Relaxed structures: Fm-3m Pt(111) on Pm-3m PaIr3(111)

4 cells of Pt(111) on 1 of PaIr3(111), with [01-1] along [10-1]; the film is strained by +2.9% and +2.9% in the plane and −3.4% along its normal. The learned potential PET-MAD placed the film on the substrate, for up to three pairs of terminations. DFT then relaxed up to 6 Å on each side of the interface, with the rest of the substrate held and the rest of the film rigid, and the same atoms of each slab alone.

The interface (Ir15Pa5Pt24), relaxed in r2SCAN+rVV10:
44
Lattice="5.7266 0 0 -2.8633 4.9594 0 0 0 35.84" pbc="T T F"
Ir 1.441 0.835 6.65
Pa -0.006 3.294 6.58
Ir 4.285 0.821 6.651
Ir 2.856 3.295 6.656
Pa 2.861 4.954 8.882
Ir -1.419 2.486 8.987
Ir 1.417 2.484 8.989
Ir -0.001 4.945 8.988
Ir 0 1.653 11.308
Pa 2.863 1.653 11.308
Ir -1.432 4.133 11.308
Ir 1.432 4.133 11.308
Ir 1.427 0.824 13.623
Ir 4.302 0.823 13.623
Ir 2.864 3.312 13.623
Pa 0.001 3.306 13.677
Ir 2.865 0.065 15.944
Ir 4.241 2.448 15.944
Ir 1.482 2.452 15.957
Pa -2.857 4.957 15.966
Pt -0.003 3.311 18.157
Pt 1.442 0.837 18.256
Pt 4.283 0.837 18.252
Pt 2.863 3.297 18.256
Pt 0.008 1.67 20.449
Pt 1.425 4.124 20.449
Pt 2.875 1.651 20.544
Pt -1.408 4.123 20.452
Pt 0.006 0.001 22.638
Pt -1.413 2.486 22.678
Pt 1.426 2.487 22.676
Pt 0.008 4.946 22.678
Pt 1.427 0.833 24.831
Pt 4.291 0.833 24.831
Pt -0.004 3.313 24.831
Pt 2.859 3.313 24.831
Pt -0.005 1.661 27
Pt 2.858 1.661 27
Pt -1.437 4.141 27
Pt 1.427 4.141 27
Pt -0.007 0.012 29.206
Pt 2.856 0.012 29.206
Pt -1.439 2.492 29.206
Pt 1.425 2.492 29.206

The strained slab of Fm-3m Pt(111) alone (Pt24), relaxed in r2SCAN+rVV10:
24
Lattice="5.7266 0 0 -2.8633 4.9594 0 0 0 24" pbc="T T F"
Pt 1.453 0.826 6.563
Pt 4.316 0.826 6.563
Pt 0.022 3.306 6.563
Pt 2.885 3.306 6.563
Pt 0.022 1.65 8.772
Pt 2.885 1.65 8.772
Pt -1.41 4.129 8.772
Pt 1.454 4.129 8.772
Pt 0.004 0.005 10.93
Pt 2.867 0.005 10.93
Pt -1.428 2.485 10.93
Pt 1.435 2.485 10.93
Pt 1.431 0.834 13.086
Pt 4.295 0.834 13.086
Pt 0 3.314 13.086
Pt 2.863 3.314 13.086
Pt -0.001 1.663 15.255
Pt 2.862 1.663 15.255
Pt -1.433 4.143 15.255
Pt 1.43 4.143 15.255
Pt -0.003 0.014 17.461
Pt 2.86 0.014 17.461
Pt -1.435 2.493 17.461
Pt 1.428 2.493 17.461
